Relaxed structures from a DFT study of an adlayer of HCOO on Cu(111)

They can include metastable forms and reference structures, such as a clean host or a free molecule. Learned potentials proposed many of the starting structures, and made any amorphous part.

A slab (C7Cu64H7O14), relaxed in rev-vdW-DF2 with the first 32 atoms held:
92
Lattice="10.2041 0 0 -5.102 8.837 0 0 0 22.5" pbc="T T F"
Cu 1.276 0.736 6
Cu 3.826 0.736 6
Cu 6.378 0.736 6
Cu 8.929 0.736 6
Cu 0 2.946 6
Cu 2.551 2.946 6
Cu 5.102 2.946 6
Cu 7.653 2.946 6
Cu -1.276 5.155 6
Cu 1.275 5.155 6
Cu 3.826 5.155 6
Cu 6.378 5.155 6
Cu -2.551 7.364 6
Cu 0 7.364 6
Cu 2.551 7.364 6
Cu 5.102 7.364 6
Cu 0 0 8.083
Cu 2.551 0 8.083
Cu 5.102 0 8.083
Cu 7.653 0 8.083
Cu -1.276 2.209 8.083
Cu 1.275 2.209 8.083
Cu 3.826 2.209 8.083
Cu 6.378 2.209 8.083
Cu -2.551 4.418 8.083
Cu 0 4.418 8.083
Cu 2.551 4.418 8.083
Cu 5.102 4.418 8.083
Cu -3.827 6.628 8.083
Cu -1.276 6.628 8.083
Cu 1.276 6.628 8.083
Cu 3.826 6.628 8.083
Cu 5.071 1.499 10.149
Cu 3.792 3.684 10.143
Cu 2.516 1.449 10.165
Cu -0.036 1.453 10.201
Cu 7.638 1.51 10.194
Cu -1.252 3.663 10.179
Cu 1.265 3.657 10.193
Cu 6.401 3.708 10.161
Cu -2.52 5.894 10.154
Cu 0.042 5.899 10.16
Cu 2.563 5.898 10.162
Cu 5.098 5.886 10.151
Cu -3.845 8.075 10.183
Cu -1.292 8.085 10.171
Cu 1.25 8.134 10.161
Cu 3.786 8.126 10.182
Cu 5.132 3.022 12.139
Cu -1.162 5.144 12.143
Cu 1.221 0.654 12.208
Cu 3.803 0.738 12.184
Cu 6.31 0.83 12.182
Cu 2.597 2.854 12.23
Cu 1.369 5.067 12.221
Cu 3.843 5.133 12.2
Cu 6.428 5.228 12.188
Cu 0.016 7.345 12.233
Cu 2.46 7.365 12.2
Cu 4.964 7.356 12.19
Cu 8.822 0.752 12.294
Cu 0.048 2.879 12.283
Cu 7.67 3.041 12.286
Cu -2.578 7.335 12.28
O -1.163 8.194 13.656
O 4.769 4.016 13.963
O -3.421 6.262 14.042
O 6.202 1.111 14.128
O -0.962 5.131 14.067
O 1.79 7.279 14.083
O 1.14 0.554 14.167
O 8.432 0.738 14.25
O 3.114 2.513 14.201
O 0.262 2.636 14.241
O 7.687 3.5 14.238
O 1.879 5.037 14.172
O 4.656 6.989 14.156
C 7.293 0.933 14.748
C 4.005 3.267 14.656
C -1.714 4.354 14.714
C 1.795 6.178 14.702
C 5.736 6.613 14.673
C 0.69 1.576 14.764
C -1.182 8.336 15.002
H 3.393 0.425 15.296
H 4.159 3.286 15.753
H -1.666 4.437 15.816
H 1.717 6.228 15.804
H 5.794 6.575 15.779
O -0.701 7.553 15.786
H 7.23 0.948 15.854
H 0.683 1.531 15.871

A slab (C7Cu64H7O14), relaxed in rev-vdW-DF2 with the first 32 atoms held:
92
Lattice="10.2041 0 0 -5.102 8.837 0 0 0 22.5" pbc="T T F"
Cu 1.276 0.736 6
Cu 3.826 0.736 6
Cu 6.378 0.736 6
Cu 8.929 0.736 6
Cu 0 2.946 6
Cu 2.551 2.946 6
Cu 5.102 2.946 6
Cu 7.653 2.946 6
Cu -1.276 5.155 6
Cu 1.275 5.155 6
Cu 3.826 5.155 6
Cu 6.378 5.155 6
Cu -2.551 7.364 6
Cu 0 7.364 6
Cu 2.551 7.364 6
Cu 5.102 7.364 6
Cu 0 0 8.083
Cu 2.551 0 8.083
Cu 5.102 0 8.083
Cu 7.653 0 8.083
Cu -1.276 2.209 8.083
Cu 1.275 2.209 8.083
Cu 3.826 2.209 8.083
Cu 6.378 2.209 8.083
Cu -2.551 4.418 8.083
Cu 0 4.418 8.083
Cu 2.551 4.418 8.083
Cu 5.102 4.418 8.083
Cu -3.827 6.628 8.083
Cu -1.276 6.628 8.083
Cu 1.276 6.628 8.083
Cu 3.826 6.628 8.083
Cu 5.087 1.454 10.12
Cu 3.794 3.695 10.136
Cu 6.392 3.71 10.14
Cu -0.028 1.473 10.195
Cu 2.532 1.476 10.173
Cu 7.64 1.506 10.184
Cu -1.261 3.676 10.187
Cu 1.269 3.678 10.21
Cu -2.553 5.906 10.162
Cu 0.016 5.888 10.173
Cu 2.556 5.893 10.196
Cu 5.085 5.89 10.153
Cu -3.824 8.111 10.161
Cu -1.291 8.085 10.166
Cu 1.276 8.099 10.171
Cu 3.797 8.128 10.18
Cu 5.115 2.933 12.067
Cu 5.018 7.409 12.137
Cu 1.248 0.735 12.205
Cu 3.814 0.754 12.186
Cu 6.34 0.764 12.182
Cu 2.605 2.92 12.249
Cu 3.859 5.111 12.237
Cu 6.369 5.143 12.206
Cu -1.252 5.165 12.178
Cu 0.042 7.345 12.213
Cu 8.859 0.768 12.28
Cu 0.015 2.937 12.275
Cu 7.622 3.007 12.266
Cu 1.298 5.132 12.255
Cu 2.541 7.343 12.261
Cu -2.55 7.371 12.259
O 6.144 6.723 13.599
O -1.123 8.158 13.632
O 6.282 0.941 14.126
O -1.377 5.255 14.11
O 1.203 0.733 14.164
O 8.536 0.815 14.241
O 3.291 2.677 14.153
O 0.216 2.767 14.228
O 7.378 3.528 14.196
O 4.307 4.694 14.173
O 1.395 5.192 14.21
O 2.528 7.141 14.223
C 7.382 0.88 14.746
C 3.935 3.612 14.711
C -2.091 4.423 14.723
C 0.709 1.738 14.758
C 1.947 6.166 14.783
C 5.843 6.896 14.916
C -1.083 8.22 14.991
H 4.838 7.335 15.059
H 3.197 0.008 15.385
O -0.253 7.666 15.665
H 4.205 3.468 15.776
H -2.091 4.484 15.825
O -3.608 6.602 15.813
H 7.319 0.883 15.851
H 0.72 1.705 15.864
H 1.948 6.159 15.888

A slab (C8Cu64H8O16), relaxed in rev-vdW-DF2 with the first 32 atoms held:
96
Lattice="10.2041 0 0 -5.102 8.837 0 0 0 22.5" pbc="T T F"
Cu 1.276 0.736 6
Cu 3.826 0.736 6
Cu 6.378 0.736 6
Cu 8.929 0.736 6
Cu 0 2.946 6
Cu 2.551 2.946 6
Cu 5.102 2.946 6
Cu 7.653 2.946 6
Cu -1.276 5.155 6
Cu 1.275 5.155 6
Cu 3.826 5.155 6
Cu 6.378 5.155 6
Cu -2.551 7.364 6
Cu 0 7.364 6
Cu 2.551 7.364 6
Cu 5.102 7.364 6
Cu 0 0 8.083
Cu 2.551 0 8.083
Cu 5.102 0 8.083
Cu 7.653 0 8.083
Cu -1.276 2.209 8.083
Cu 1.275 2.209 8.083
Cu 3.826 2.209 8.083
Cu 6.378 2.209 8.083
Cu -2.551 4.418 8.083
Cu 0 4.418 8.083
Cu 2.551 4.418 8.083
Cu 5.102 4.418 8.083
Cu -3.827 6.628 8.083
Cu -1.276 6.628 8.083
Cu 1.276 6.628 8.083
Cu 3.826 6.628 8.083
Cu 0.01 1.496 10.134
Cu 0.006 5.909 10.15
Cu 3.819 8.093 10.137
Cu 5.12 1.446 10.202
Cu 2.572 1.47 10.171
Cu 7.629 1.505 10.214
Cu -1.283 3.696 10.158
Cu 1.265 3.696 10.17
Cu 3.805 3.666 10.173
Cu 6.366 3.693 10.179
Cu -2.58 5.906 10.155
Cu 2.557 5.881 10.178
Cu 5.082 5.869 10.178
Cu -3.844 8.108 10.15
Cu -1.281 8.097 10.165
Cu 1.296 8.127 10.187
Cu 8.963 0.734 12.111
Cu -1.278 5.225 12.145
Cu 1.226 0.77 12.18
Cu 2.496 2.925 12.222
Cu 5.099 2.908 12.168
Cu -0.049 2.972 12.197
Cu 3.817 5.08 12.247
Cu 1.258 5.162 12.216
Cu -2.554 7.347 12.205
Cu 0.029 7.335 12.185
Cu 2.565 7.336 12.205
Cu 5.044 7.367 12.171
Cu 3.829 0.766 12.261
Cu 7.648 3.014 12.274
Cu 6.359 5.13 12.262
Cu 6.513 0.781 12.459
O -2.837 8.756 13.636
O 5.839 6.459 13.72
O -0.058 8.649 13.65
O 9.383 0.422 13.992
O 4.957 2.742 14.098
O 7.496 3.735 14.12
O -1.469 5.617 14.069
O 2.593 7.164 14.149
O 2.201 2.699 14.154
O -0.033 2.97 14.155
O 3.922 4.733 14.203
O 1.23 5.376 14.16
O 7.269 1.094 14.363
C 8.41 0.74 14.744
C 1.086 2.858 14.725
C 4.425 3.702 14.722
C -2.042 4.661 14.67
C 1.944 6.243 14.727
C 5.522 6.481 15.026
C -2.899 8.57 14.974
C -0.02 8.748 15.006
H 4.888 0.944 15.339
H 4.731 7.213 15.255
H -2.281 7.713 15.299
O 1.546 0.406 15.733
O 0.167 7.81 15.743
H 8.603 0.704 15.834
H 1.093 2.9 15.828
H 4.422 3.643 15.826
H -1.958 4.635 15.768
H 2.029 6.188 15.824
O 6.075 5.798 15.865

A slab (C8Cu64H8O16), relaxed in rev-vdW-DF2 with the first 32 atoms held:
96
Lattice="10.2041 0 0 -5.102 8.837 0 0 0 22.5" pbc="T T F"
Cu 1.276 0.736 6
Cu 3.826 0.736 6
Cu 6.378 0.736 6
Cu 8.929 0.736 6
Cu 0 2.946 6
Cu 2.551 2.946 6
Cu 5.102 2.946 6
Cu 7.653 2.946 6
Cu -1.276 5.155 6
Cu 1.275 5.155 6
Cu 3.826 5.155 6
Cu 6.378 5.155 6
Cu -2.551 7.364 6
Cu 0 7.364 6
Cu 2.551 7.364 6
Cu 5.102 7.364 6
Cu 0 0 8.083
Cu 2.551 0 8.083
Cu 5.102 0 8.083
Cu 7.653 0 8.083
Cu -1.276 2.209 8.083
Cu 1.275 2.209 8.083
Cu 3.826 2.209 8.083
Cu 6.378 2.209 8.083
Cu -2.551 4.418 8.083
Cu 0 4.418 8.083
Cu 2.551 4.418 8.083
Cu 5.102 4.418 8.083
Cu -3.827 6.628 8.083
Cu -1.276 6.628 8.083
Cu 1.276 6.628 8.083
Cu 3.826 6.628 8.083
Cu -0.012 1.485 10.169
Cu 2.534 1.476 10.169
Cu 5.092 1.479 10.169
Cu 7.642 1.477 10.169
Cu -1.293 3.685 10.169
Cu 1.265 3.689 10.17
Cu 3.815 3.687 10.169
Cu 6.365 3.694 10.169
Cu -2.561 5.898 10.169
Cu -0.012 5.896 10.169
Cu 2.539 5.904 10.169
Cu 5.085 5.894 10.169
Cu -3.838 8.105 10.169
Cu -1.288 8.113 10.169
Cu 1.258 8.104 10.169
Cu 3.816 8.107 10.169
Cu 1.26 0.733 12.211
Cu 3.821 0.749 12.212
Cu 6.364 0.732 12.21
Cu 8.924 0.748 12.211
Cu 2.537 2.942 12.21
Cu 7.638 2.942 12.21
Cu -0.005 2.958 12.211
Cu 5.097 2.957 12.211
Cu -1.289 5.151 12.21
Cu 1.271 5.167 12.211
Cu 3.811 5.151 12.211
Cu 6.372 5.168 12.211
Cu -2.555 7.376 12.211
Cu -0.015 7.36 12.211
Cu 2.546 7.377 12.212
Cu 5.089 7.36 12.21
O 6.391 0.578 14.15
O 1.106 0.685 14.15
O 2.564 2.788 14.149
O 7.483 2.894 14.149
O -1.262 4.997 14.149
O 3.657 5.104 14.15
O 5.116 7.206 14.15
O -0.17 7.313 14.15
O 9.069 0.798 14.151
O 3.782 0.903 14.151
O 5.242 3.007 14.151
O -0.044 3.112 14.151
O 1.416 5.217 14.151
O 6.334 5.322 14.152
O -2.411 7.426 14.151
O 2.507 7.531 14.152
C -0.015 0.738 14.71
C 3.175 1.847 14.71
C 6.363 2.948 14.71
C -0.652 4.056 14.71
C 2.536 5.157 14.71
C 5.726 6.265 14.71
C -1.29 7.366 14.71
C 1.899 8.475 14.71
H -0.014 0.732 15.819
H 3.177 1.85 15.819
H 6.364 2.944 15.819
H -0.651 4.057 15.819
H 2.537 5.152 15.819
H 5.726 6.267 15.819
H -1.29 7.359 15.819
H 1.901 8.477 15.819

A slab (C8Cu64H8O16), relaxed in rev-vdW-DF2 with the first 32 atoms held:
96
Lattice="10.2041 0 0 -5.102 8.837 0 0 0 22.5" pbc="T T F"
Cu 1.276 0.736 6
Cu 3.826 0.736 6
Cu 6.378 0.736 6
Cu 8.929 0.736 6
Cu 0 2.946 6
Cu 2.551 2.946 6
Cu 5.102 2.946 6
Cu 7.653 2.946 6
Cu -1.276 5.155 6
Cu 1.275 5.155 6
Cu 3.826 5.155 6
Cu 6.378 5.155 6
Cu -2.551 7.364 6
Cu 0 7.364 6
Cu 2.551 7.364 6
Cu 5.102 7.364 6
Cu 0 0 8.083
Cu 2.551 0 8.083
Cu 5.102 0 8.083
Cu 7.653 0 8.083
Cu -1.276 2.209 8.083
Cu 1.275 2.209 8.083
Cu 3.826 2.209 8.083
Cu 6.378 2.209 8.083
Cu -2.551 4.418 8.083
Cu 0 4.418 8.083
Cu 2.551 4.418 8.083
Cu 5.102 4.418 8.083
Cu -3.827 6.628 8.083
Cu -1.276 6.628 8.083
Cu 1.276 6.628 8.083
Cu 3.826 6.628 8.083
Cu 2.512 1.461 10.146
Cu 3.832 3.66 10.137
Cu 2.543 5.896 10.145
Cu -0.013 1.474 10.159
Cu 5.09 1.474 10.155
Cu 7.645 1.484 10.185
Cu -1.264 3.683 10.158
Cu 1.259 3.715 10.16
Cu 6.386 3.687 10.167
Cu -2.537 5.89 10.15
Cu 0.017 5.935 10.195
Cu 5.107 5.897 10.164
Cu -3.855 8.082 10.187
Cu -1.286 8.102 10.205
Cu 1.247 8.127 10.198
Cu 3.824 8.102 10.185
Cu 2.576 2.938 12.139
Cu 3.824 5.122 12.115
Cu 1.23 0.677 12.218
Cu 8.904 0.75 12.213
Cu 3.782 0.806 12.167
Cu 6.366 0.777 12.23
Cu -0.005 2.912 12.212
Cu 5.129 2.959 12.194
Cu 7.714 2.987 12.237
Cu 6.381 5.104 12.201
Cu -1.227 5.176 12.157
Cu -2.553 7.378 12.219
Cu 2.559 7.42 12.177
Cu 1.289 5.12 12.273
Cu 5.015 7.316 12.353
Cu -0.098 7.477 12.404
O 1.407 6.652 13.594
O 1.359 3.24 13.664
O -3.376 6.299 13.69
O 3.688 4.89 14.033
O 1.004 0.317 14.141
O 3.503 1.075 14.112
O 5.426 3.011 14.115
O -0.876 5.061 14.072
O 9.008 0.788 14.155
O 6.323 0.942 14.183
O 8.077 3.201 14.16
O 4.325 7.014 14.31
O -0.975 7.76 14.289
C -0.11 0.511 14.72
C 5.955 2.036 14.707
C -1.452 4.123 14.694
C 4.005 5.875 14.749
C 3.745 0.026 14.765
C 1.563 3.127 14.996
C -3.393 6.333 15.028
C 1.412 6.827 14.951
H 1.515 7.894 15.214
H 2.599 3.367 15.28
H -3.198 7.341 15.427
O 6.576 5.372 15.73
O 1.367 5.912 15.734
H -0.121 0.42 15.819
H 6.08 2.131 15.802
O 0.695 2.788 15.768
H -1.357 4.117 15.79
H 3.979 5.732 15.844
H 3.611 0.081 15.865

A slab (C8Cu64H8O16), relaxed in rev-vdW-DF2 with the first 32 atoms held:
96
Lattice="10.2041 0 0 -5.102 8.837 0 0 0 22.5" pbc="T T F"
Cu 1.276 0.736 6
Cu 3.826 0.736 6
Cu 6.378 0.736 6
Cu 8.929 0.736 6
Cu 0 2.946 6
Cu 2.551 2.946 6
Cu 5.102 2.946 6
Cu 7.653 2.946 6
Cu -1.276 5.155 6
Cu 1.275 5.155 6
Cu 3.826 5.155 6
Cu 6.378 5.155 6
Cu -2.551 7.364 6
Cu 0 7.364 6
Cu 2.551 7.364 6
Cu 5.102 7.364 6
Cu 0 0 8.083
Cu 2.551 0 8.083
Cu 5.102 0 8.083
Cu 7.653 0 8.083
Cu -1.276 2.209 8.083
Cu 1.275 2.209 8.083
Cu 3.826 2.209 8.083
Cu 6.378 2.209 8.083
Cu -2.551 4.418 8.083
Cu 0 4.418 8.083
Cu 2.551 4.418 8.083
Cu 5.102 4.418 8.083
Cu -3.827 6.628 8.083
Cu -1.276 6.628 8.083
Cu 1.276 6.628 8.083
Cu 3.826 6.628 8.083
Cu -0.019 1.482 10.165
Cu 2.523 1.47 10.152
Cu 5.103 1.482 10.169
Cu 7.644 1.474 10.178
Cu -1.3 3.687 10.161
Cu 1.266 3.695 10.156
Cu 3.83 3.676 10.166
Cu 6.363 3.691 10.185
Cu -2.559 5.896 10.173
Cu -0.007 5.897 10.173
Cu 2.543 5.901 10.168
Cu 5.089 5.895 10.172
Cu -3.841 8.099 10.173
Cu -1.284 8.102 10.161
Cu 1.261 8.104 10.173
Cu 3.818 8.105 10.178
Cu 1.239 0.73 12.204
Cu 3.829 0.698 12.168
Cu 6.36 0.726 12.227
Cu 8.916 0.74 12.231
Cu 7.645 2.936 12.22
Cu -0.013 2.957 12.181
Cu 2.489 2.987 12.188
Cu 3.821 5.134 12.191
Cu -1.285 5.154 12.211
Cu 1.275 5.17 12.223
Cu 6.382 5.165 12.219
Cu 5.086 7.349 12.229
Cu -2.56 7.379 12.216
Cu -0.017 7.36 12.225
Cu 2.545 7.368 12.207
Cu 5.116 2.946 12.265
O 3.208 1.863 13.605
O 1.081 0.696 14.133
O 0.021 3.118 14.107
O 3.689 4.911 14.113
O -1.198 5.009 14.149
O 2.496 7.502 14.142
O 6.364 0.548 14.176
O 9.049 0.785 14.181
O 7.57 2.892 14.167
O 5.336 2.964 14.214
O 1.468 5.164 14.173
O 6.401 5.341 14.159
O 5.085 7.16 14.174
O -0.176 7.345 14.185
O -2.401 7.584 14.161
C -0.023 0.751 14.722
C -0.576 4.06 14.69
C 2.593 5.05 14.716
C 5.738 6.243 14.727
C -1.298 7.416 14.737
C 1.9 8.443 14.718
C 6.464 2.932 14.755
C 3.275 1.816 14.944
H 3.943 1.003 15.288
O 2.682 2.551 15.7
H 0.009 0.776 15.829
H -0.547 4.047 15.797
H 2.63 5.082 15.818
H 5.733 6.23 15.836
H -1.319 7.351 15.844
H 1.926 8.439 15.826
H 6.487 2.93 15.864

A slab (C9Cu64H9O18), relaxed in rev-vdW-DF2 with the first 32 atoms held:
100
Lattice="10.2041 0 0 -5.102 8.837 0 0 0 22.5" pbc="T T F"
Cu 1.276 0.736 6
Cu 3.826 0.736 6
Cu 6.378 0.736 6
Cu 8.929 0.736 6
Cu 0 2.946 6
Cu 2.551 2.946 6
Cu 5.102 2.946 6
Cu 7.653 2.946 6
Cu -1.276 5.155 6
Cu 1.275 5.155 6
Cu 3.826 5.155 6
Cu 6.378 5.155 6
Cu -2.551 7.364 6
Cu 0 7.364 6
Cu 2.551 7.364 6
Cu 5.102 7.364 6
Cu 0 0 8.083
Cu 2.551 0 8.083
Cu 5.102 0 8.083
Cu 7.653 0 8.083
Cu -1.276 2.209 8.083
Cu 1.275 2.209 8.083
Cu 3.826 2.209 8.083
Cu 6.378 2.209 8.083
Cu -2.551 4.418 8.083
Cu 0 4.418 8.083
Cu 2.551 4.418 8.083
Cu 5.102 4.418 8.083
Cu -3.827 6.628 8.083
Cu -1.276 6.628 8.083
Cu 1.276 6.628 8.083
Cu 3.826 6.628 8.083
Cu 5.081 1.456 10.123
Cu 7.624 1.484 10.11
Cu -1.29 3.701 10.134
Cu 1.26 3.714 10.149
Cu 3.801 3.674 10.148
Cu 3.854 8.102 10.122
Cu 0.028 1.47 10.165
Cu 2.522 1.467 10.191
Cu 6.356 3.706 10.164
Cu -2.566 5.91 10.238
Cu -0.007 5.9 10.214
Cu 2.569 5.88 10.159
Cu 5.114 5.886 10.186
Cu -1.272 8.07 10.216
Cu 1.271 8.071 10.16
Cu -3.789 8.121 10.253
Cu 6.371 0.742 12.133
Cu 8.896 0.765 12.091
Cu 5.08 2.896 12.13
Cu 7.636 2.896 12.136
Cu -0.024 2.964 12.13
Cu 2.608 7.375 12.142
Cu 3.831 0.766 12.168
Cu 2.477 2.947 12.167
Cu -1.26 5.081 12.246
Cu 3.86 5.092 12.214
Cu 1.328 5.214 12.237
Cu 5.057 7.385 12.194
Cu 6.34 5.107 12.335
Cu -2.496 7.397 12.436
Cu 0.068 7.387 12.354
Cu 1.145 0.762 12.559
O 6.209 6.718 13.646
O 7.344 3.969 13.717
O -1.039 6.351 13.722
O 5.819 0.014 13.836
O 2.794 0.346 13.752
O 8.381 1.104 13.967
O 4.787 2.646 14.036
O 3.091 7.246 14.047
O 2.137 3.046 14.076
O -0.089 3.234 14.055
O 4.161 4.797 14.153
O 1.526 5.645 14.174
O 0.251 0.387 14.383
C 1.028 3.21 14.647
C 9.302 0.71 14.745
C 4.377 3.663 14.67
C 2.394 6.405 14.687
C 7.345 3.74 15.047
C 6.108 6.805 15.014
C 6.182 0.384 15.063
C 3.07 0.469 15.09
C -0.765 6.222 15.058
H 6.285 1.47 15.193
H 8.149 3.059 15.355
H 5.094 6.563 15.362
H -1.172 8.687 15.375
H -0.285 7.122 15.476
H 1.024 3.322 15.743
H 4.198 3.542 15.75
O -0.976 5.234 15.71
O -3.175 7.105 15.723
H 9.06 0.659 15.825
O 6.521 4.206 15.803
H 2.538 6.348 15.778
O 2.478 1.158 15.875
O 1.218 8.441 15.992

A slab (C9Cu64H9O18), relaxed in rev-vdW-DF2 with the first 32 atoms held:
100
Lattice="10.2041 0 0 -5.102 8.837 0 0 0 22.5" pbc="T T F"
Cu 1.276 0.736 6
Cu 3.826 0.736 6
Cu 6.378 0.736 6
Cu 8.929 0.736 6
Cu 0 2.946 6
Cu 2.551 2.946 6
Cu 5.102 2.946 6
Cu 7.653 2.946 6
Cu -1.276 5.155 6
Cu 1.275 5.155 6
Cu 3.826 5.155 6
Cu 6.378 5.155 6
Cu -2.551 7.364 6
Cu 0 7.364 6
Cu 2.551 7.364 6
Cu 5.102 7.364 6
Cu 0 0 8.083
Cu 2.551 0 8.083
Cu 5.102 0 8.083
Cu 7.653 0 8.083
Cu -1.276 2.209 8.083
Cu 1.275 2.209 8.083
Cu 3.826 2.209 8.083
Cu 6.378 2.209 8.083
Cu -2.551 4.418 8.083
Cu 0 4.418 8.083
Cu 2.551 4.418 8.083
Cu 5.102 4.418 8.083
Cu -3.827 6.628 8.083
Cu -1.276 6.628 8.083
Cu 1.276 6.628 8.083
Cu 3.826 6.628 8.083
Cu 5.073 1.452 10.122
Cu 7.626 1.491 10.098
Cu -1.279 3.702 10.138
Cu 1.27 8.069 10.148
Cu 3.854 8.1 10.111
Cu 0.037 1.47 10.157
Cu 2.529 1.463 10.23
Cu 1.274 3.704 10.164
Cu 3.792 3.669 10.153
Cu 6.364 3.707 10.153
Cu -2.561 5.907 10.24
Cu -0.009 5.899 10.214
Cu 2.568 5.877 10.151
Cu 5.113 5.878 10.181
Cu -1.275 8.077 10.233
Cu -3.789 8.116 10.251
Cu 6.386 0.751 12.105
Cu 8.904 0.763 12.065
Cu 5.091 2.908 12.099
Cu 7.647 2.904 12.132
Cu -0.003 2.952 12.136
Cu 2.603 7.374 12.124
Cu 3.858 0.772 12.229
Cu 2.486 2.934 12.243
Cu 3.848 5.086 12.214
Cu 1.325 5.203 12.222
Cu 5.047 7.374 12.18
Cu -1.244 5.074 12.265
Cu 6.332 5.12 12.328
Cu 0.08 7.382 12.348
Cu -2.516 7.391 12.429
Cu 1.143 0.735 12.553
O 7.396 4.03 13.698
O -1.108 6.419 13.691
O 6.168 6.738 13.668
O 2.776 0.363 13.79
O 0.67 8.821 13.759
O 8.296 1.15 13.915
O 4.88 2.687 14
O 3.081 7.224 14.017
O -0.077 3.279 14.053
O 1.509 5.625 14.144
O 2.135 2.967 14.209
O 4.134 4.791 14.159
O 0.148 0.433 14.394
C 9.187 0.754 14.724
C 1.005 3.231 14.702
C 4.438 3.672 14.659
C 2.381 6.381 14.658
C 6.129 0.304 15.018
C 7.401 3.814 15.028
C 6.027 6.822 15.024
C 2.81 0.642 15.122
C -0.918 6.415 15.056
H 6.17 1.385 15.194
H 8.221 3.159 15.348
H 5.022 6.524 15.353
H -0.76 7.424 15.458
H 1.807 0.744 15.551
H 4.306 3.529 15.742
O -0.895 5.41 15.714
H 2.544 6.3 15.743
O 3.819 0.75 15.777
H 8.904 0.699 15.794
H 0.942 3.401 15.792
O 6.575 4.281 15.781
O -3.296 7.19 15.759
O 1.286 8.314 15.87

A slab (C9Cu64H9O18), relaxed in rev-vdW-DF2 with the first 32 atoms held:
100
Lattice="10.2041 0 0 -5.102 8.837 0 0 0 22.5" pbc="T T F"
Cu 1.276 0.736 6
Cu 3.826 0.736 6
Cu 6.378 0.736 6
Cu 8.929 0.736 6
Cu 0 2.946 6
Cu 2.551 2.946 6
Cu 5.102 2.946 6
Cu 7.653 2.946 6
Cu -1.276 5.155 6
Cu 1.275 5.155 6
Cu 3.826 5.155 6
Cu 6.378 5.155 6
Cu -2.551 7.364 6
Cu 0 7.364 6
Cu 2.551 7.364 6
Cu 5.102 7.364 6
Cu 0 0 8.083
Cu 2.551 0 8.083
Cu 5.102 0 8.083
Cu 7.653 0 8.083
Cu -1.276 2.209 8.083
Cu 1.275 2.209 8.083
Cu 3.826 2.209 8.083
Cu 6.378 2.209 8.083
Cu -2.551 4.418 8.083
Cu 0 4.418 8.083
Cu 2.551 4.418 8.083
Cu 5.102 4.418 8.083
Cu -3.827 6.628 8.083
Cu -1.276 6.628 8.083
Cu 1.276 6.628 8.083
Cu 3.826 6.628 8.083
Cu 0.04 1.493 10.097
Cu 7.63 1.485 10.141
Cu 1.271 3.714 10.145
Cu 2.556 5.888 10.146
Cu 3.823 8.08 10.084
Cu 5.097 1.447 10.195
Cu 2.577 1.479 10.203
Cu -1.298 3.707 10.159
Cu 3.803 3.678 10.157
Cu 6.371 3.692 10.187
Cu -2.57 5.904 10.247
Cu -0.036 5.909 10.202
Cu 5.109 5.862 10.165
Cu -3.803 8.105 10.174
Cu 1.252 8.098 10.179
Cu -1.294 8.1 10.252
Cu 8.977 0.726 12.009
Cu 5.072 2.938 12.143
Cu -0.015 2.956 12.113
Cu 2.572 7.38 12.142
Cu 5.038 7.372 12.105
Cu 1.246 0.773 12.208
Cu 7.652 2.883 12.227
Cu 2.489 2.982 12.223
Cu 3.818 5.137 12.21
Cu 1.283 5.207 12.178
Cu 6.469 0.772 12.272
Cu -1.273 5.075 12.314
Cu 6.297 5.135 12.346
Cu 0.039 7.373 12.307
Cu 3.83 0.796 12.36
Cu -2.588 7.392 12.396
O 5.299 0.07 13.735
O 7.41 4.165 13.722
O -1.265 6.502 13.694
O 6 6.82 13.674
O 2.39 0.427 13.796
O 9.56 0.489 13.862
O 4.754 2.812 14.041
O -0.114 3.166 14.038
O 1.327 5.578 14.093
O 2.701 7.345 14.087
O 7.566 1.445 14.173
O 2.118 3.068 14.167
O 4.074 4.948 14.169
C 8.635 0.935 14.603
C 0.975 3.206 14.679
C 4.342 3.827 14.683
C 2.063 6.42 14.671
C 5.656 6.94 14.994
C 5.53 0.288 15.054
C 2.363 0.677 15.114
C 7.445 3.856 15.054
C -1.24 6.489 15.061
H 4.619 7.274 15.123
H 5.457 1.349 15.331
H -1.775 3.486 15.356
H -1.615 7.424 15.492
H 3.377 0.753 15.552
H 8.794 0.874 15.696
O -0.857 5.558 15.718
O 1.368 0.814 15.789
H 0.912 3.348 15.77
H 4.183 3.711 15.766
O 6.515 4.012 15.804
H 2.157 6.344 15.766
O 0.65 8.232 15.844
O -3.784 6.708 15.892
